Relaxed structures: Pmmn Ag3Sn(100) on P21/m V2O5(001)

2 cells of Ag3Sn(100) on 3 of V2O5(001), with [010] along [100]; the film is strained by +3.8% and +3.1% in the plane and −3.2% along its normal. The learned potential PET-MAD placed the film on the substrate, for up to three pairs of terminations. DFT then relaxed up to 6 Å on each side of the interface, with the rest of the substrate held and the rest of the film rigid, and the same atoms of each slab alone.

The interface (30 Ag, 90 O, 10 Sn and 36 V atoms), relaxed in r2SCAN+rVV10:
166
Lattice="0 6.2482 0 -10.6471 0 0 0 0 46.08" pbc="T T F"
O -7.982 1.88 7.057
O -4.433 1.88 7.057
O -0.884 1.88 7.057
O -7.987 5.883 8.438
O -4.438 5.883 8.438
O -0.889 5.883 8.438
V -7.984 1.484 8.561
V -4.435 1.484 8.561
V -0.886 1.484 8.561
O -9.762 1.509 9.173
O -6.213 1.509 9.173
O -2.664 1.509 9.173
O -7.988 3.382 9.303
O -4.439 3.382 9.303
O -0.889 3.382 9.303
V -7.988 4.907 9.859
V -4.439 4.907 9.859
V -0.89 4.907 9.859
O -9.762 5.21 10.32
O -6.213 5.21 10.32
O -2.664 5.21 10.32
O -7.989 0.82 10.801
O -4.439 0.82 10.801
O -0.89 0.82 10.801
V -9.764 1.134 11.247
V -6.215 1.134 11.247
V -2.665 1.134 11.247
O -9.762 2.663 11.776
O -6.213 2.663 11.776
O -2.664 2.663 11.776
O -7.988 4.529 11.948
O -4.439 4.529 11.948
O -0.89 4.529 11.948
V -9.763 4.567 12.552
V -6.214 4.567 12.552
V -2.665 4.567 12.552
O -9.76 0.152 12.678
O -6.211 0.152 12.678
O -2.662 0.152 12.678
O -7.985 1.953 14.049
O -4.436 1.953 14.049
O -0.887 1.953 14.049
O -9.76 4.147 14.059
O -6.211 4.147 14.059
O -2.662 4.147 14.059
O -7.985 5.948 15.43
O -4.436 5.948 15.43
O -0.887 5.948 15.43
V -7.985 1.554 15.574
V -4.436 1.554 15.574
V -0.887 1.554 15.574
O -9.76 1.559 16.174
O -6.211 1.559 16.174
O -2.662 1.559 16.174
O -7.985 3.425 16.328
O -4.436 3.425 16.328
O -0.887 3.425 16.328
V -7.985 4.974 16.859
V -4.436 4.974 16.859
V -0.887 4.974 16.859
O -9.76 5.287 17.33
O -6.211 5.287 17.33
O -2.662 5.287 17.33
O -7.985 0.85 17.774
O -4.436 0.85 17.774
O -0.887 0.85 17.774
V -9.76 1.163 18.245
V -6.211 1.163 18.245
V -2.662 1.163 18.245
O -9.76 2.712 18.776
O -6.211 2.712 18.776
O -2.662 2.712 18.776
O -7.985 4.577 18.93
O -4.436 4.577 18.93
O -0.887 4.577 18.93
V -9.76 4.583 19.53
V -6.211 4.583 19.53
V -2.662 4.583 19.53
O -9.76 0.189 19.674
O -6.211 0.189 19.674
O -2.662 0.189 19.674
O -7.985 1.99 21.045
O -4.436 1.99 21.045
O -0.887 1.99 21.045
O -9.76 4.184 21.055
O -6.211 4.184 21.055
O -2.662 4.184 21.055
O -7.998 6.001 22.46
O -4.427 5.999 22.462
O -0.894 5.997 22.462
V -7.997 1.643 22.563
V -4.428 1.645 22.564
V -0.89 1.654 22.567
O -9.765 1.595 23.184
O -6.212 1.582 23.175
O -2.662 1.597 23.186
O -7.981 3.473 23.317
O -4.447 3.474 23.32
O -0.891 3.476 23.322
V -8.006 5.023 23.843
V -4.425 5.024 23.846
V -0.891 5.03 23.843
O -9.775 5.297 24.375
O -6.214 5.33 24.376
O -2.657 5.294 24.383
O -7.99 0.881 24.822
O -4.436 0.88 24.824
O -0.89 0.887 24.833
V -9.767 1.222 25.23
V -6.213 1.19 25.156
V -2.66 1.222 25.234
O -9.759 2.737 25.84
O -6.213 2.71 25.755
O -2.667 2.737 25.846
O -7.997 4.634 25.903
O -4.439 4.63 25.92
O -0.891 4.631 25.999
V -6.228 4.58 26.386
V -9.768 4.646 26.485
V -2.679 4.644 26.481
O -9.747 0.222 26.697
O -2.676 0.223 26.698
O -6.213 0.228 26.764
O -6.265 4.088 27.943
O -9.695 4.259 28.096
O -2.743 4.269 28.104
Sn -6.194 1.181 28.734
Sn -0.883 1.319 29.445
Ag -8.546 2.749 29.505
Ag -3.805 2.721 29.503
Ag -8.787 6.217 29.505
Ag -3.526 6.21 29.508
Ag -0.925 4.5 29.652
Ag -6.131 4.809 29.951
Sn -9.612 4.494 31.744
Ag -4.428 1.295 31.845
Ag -9.758 1.446 31.824
Ag -1.759 2.821 31.785
Sn -4.211 4.417 31.846
Ag -1.728 6.064 31.84
Ag -7.194 0.034 31.902
Ag -7.015 2.94 31.873
Sn -6.208 1.357 34.153
Sn -0.884 1.357 34.153
Ag -8.824 2.915 34.154
Ag -3.501 2.915 34.154
Ag -6.209 4.482 34.154
Ag -0.886 4.482 34.154
Ag -8.825 6.046 34.154
Ag -3.502 6.046 34.154
Ag -9.757 1.359 36.448
Ag -4.433 1.359 36.448
Ag -7.046 2.86 36.465
Ag -1.722 2.86 36.465
Sn -9.673 4.484 36.48
Sn -4.35 4.484 36.48
Ag -7.052 6.111 36.466
Ag -1.728 6.111 36.466
Ag -8.831 2.852 38.713
Ag -3.508 2.852 38.713
Ag -6.262 4.487 38.697
Ag -0.939 4.487 38.697
Ag -8.833 6.112 38.716
Ag -3.509 6.112 38.716
Sn -6.221 1.364 38.976
Sn -0.898 1.364 38.976

The strained slab of Pmmn Ag3Sn(100) alone (30 Ag and 10 Sn atoms), relaxed in r2SCAN+rVV10:
40
Lattice="0 6.2482 0 -10.6471 0 0 0 0 23.04" pbc="T T F"
Sn -6.237 1.357 6.766
Sn -0.913 1.357 6.766
Ag -8.853 2.845 6.935
Ag -3.53 2.845 6.935
Ag -8.854 6.118 6.935
Ag -3.53 6.118 6.935
Ag -6.334 4.482 6.967
Ag -1.01 4.482 6.967
Ag -9.781 1.357 9.23
Ag -4.458 1.357 9.23
Ag -7.089 2.868 9.221
Ag -1.766 2.868 9.221
Sn -9.702 4.481 9.16
Sn -4.378 4.481 9.16
Ag -7.091 6.096 9.221
Ag -1.767 6.096 9.221
Sn -6.247 1.356 11.523
Sn -0.923 1.356 11.523
Ag -8.863 2.913 11.524
Ag -3.539 2.913 11.524
Ag -6.248 4.481 11.524
Ag -0.925 4.481 11.524
Ag -8.864 6.045 11.524
Ag -3.541 6.045 11.524
Ag -9.796 1.357 13.817
Ag -4.472 1.357 13.817
Ag -7.085 2.859 13.835
Ag -1.761 2.859 13.835
Sn -9.712 4.483 13.85
Sn -4.389 4.483 13.85
Ag -7.091 6.109 13.835
Ag -1.767 6.109 13.835
Ag -8.87 2.85 16.083
Ag -3.546 2.85 16.083
Ag -6.301 4.486 16.067
Ag -0.977 4.486 16.067
Ag -8.871 6.111 16.086
Ag -3.548 6.111 16.086
Sn -6.26 1.363 16.346
Sn -0.936 1.363 16.346
